Relaxed structures: Al0.125Ga0.875As/In0.1875Ga0.8125As0.0625P0.9375 on GaAs(001)

Each layer is strained to the substrate's lattice, and an alloy is one quasirandom cell.

A superlattice of the two layers (Al4As25Ga40In4P23), relaxed in r2SCAN:
96
Lattice="7.9917 0 0 0 7.9917 0 0 0 33.2134" pbc="T T T"
Ga 4.002 3.999 0.716
Ga 7.985 3.998 0.679
Ga 3.999 7.986 0.683
Al 7.985 7.984 0.669
As 1.99 3.995 2.105
As 6.002 3.995 2.117
As 1.992 7.989 2.089
As 5.998 7.988 2.098
Ga 1.997 1.993 3.515
Al 5.995 1.991 3.516
Ga 1.997 5.995 3.514
Ga 5.995 5.995 3.519
As 3.997 1.997 4.928
As 7.991 1.994 4.93
As 0.002 5.995 4.933
As 3.994 5.993 4.93
Ga 0.002 -0.001 6.346
Ga 3.994 0 6.346
Ga 0.002 3.994 6.345
Ga 3.994 3.994 6.345
As 5.996 -0.001 7.758
As 1.998 3.996 7.762
As 5.994 3.995 7.76
As 1.996 7.99 7.76
Ga 1.996 1.996 9.174
Ga 5.997 1.996 9.174
Ga 1.996 5.994 9.174
Ga 5.997 5.994 9.175
As 0.001 1.993 10.598
As 3.996 1.989 10.584
As 0.002 5.997 10.598
As 3.995 6.002 10.584
Ga 0.002 3.996 12.01
Ga 3.995 3.996 11.978
Al 0 7.99 12.02
Ga 3.995 7.991 12.018
As 1.997 0.001 13.442
As 5.996 0.003 13.439
As 2.021 3.994 13.41
As 5.972 3.99 13.403
Al 5.974 2.012 14.842
Ga 2.02 5.979 14.843
Ga 5.974 5.976 14.83
Ga 2.021 2.012 14.851
As 7.987 2.094 16.212
As 7.987 5.903 16.205
As 4.003 1.989 16.298
As 4.003 6.003 16.287
Ga -0.001 4.003 17.723
Ga 3.998 4.001 17.696
Ga 4.002 7.988 17.744
In 7.982 7.99 17.724
P 2.019 4.01 19.027
P 5.972 4.002 19.044
P 2.088 7.984 19.124
P 5.901 0 19.162
Ga 2.033 2.024 20.362
Ga 5.955 2.036 20.416
Ga 2.033 5.974 20.405
Ga 5.956 5.961 20.426
P 0.028 2.086 21.638
P 0.01 5.913 21.678
P 3.962 2.01 21.75
P 3.983 5.995 21.789
Ga 0.07 3.982 23.049
In 0.021 0.022 23.103
Ga 3.97 0.027 23.117
Ga 3.935 3.986 23.065
As 5.989 3.907 24.369
P 5.896 0.101 24.484
P 2.016 3.995 24.458
P 2.091 7.99 24.571
Ga 2.031 2.03 25.84
Ga 5.953 1.999 25.874
Ga 2.04 5.958 25.85
In 5.96 6 25.88
P 0.005 2.083 27.12
P 3.982 2.011 27.242
P 0.11 5.901 27.206
P 3.893 5.983 27.328
In 0.027 0.019 28.583
Ga 3.96 0.018 28.602
Ga 0.021 3.972 28.561
Ga 3.975 3.977 28.608
P 1.99 3.967 29.936
P 6.001 3.991 29.892
P 2.088 0.016 30.032
P 5.898 -0.001 29.968
Ga 5.976 5.973 31.247
Ga 2.012 2.015 31.305
Ga 5.976 2.013 31.253
Ga 2.012 5.965 31.264
P 4.007 2.018 32.611
P 7.978 1.997 32.579
P 3.998 5.969 32.594
P 7.986 5.988 32.561
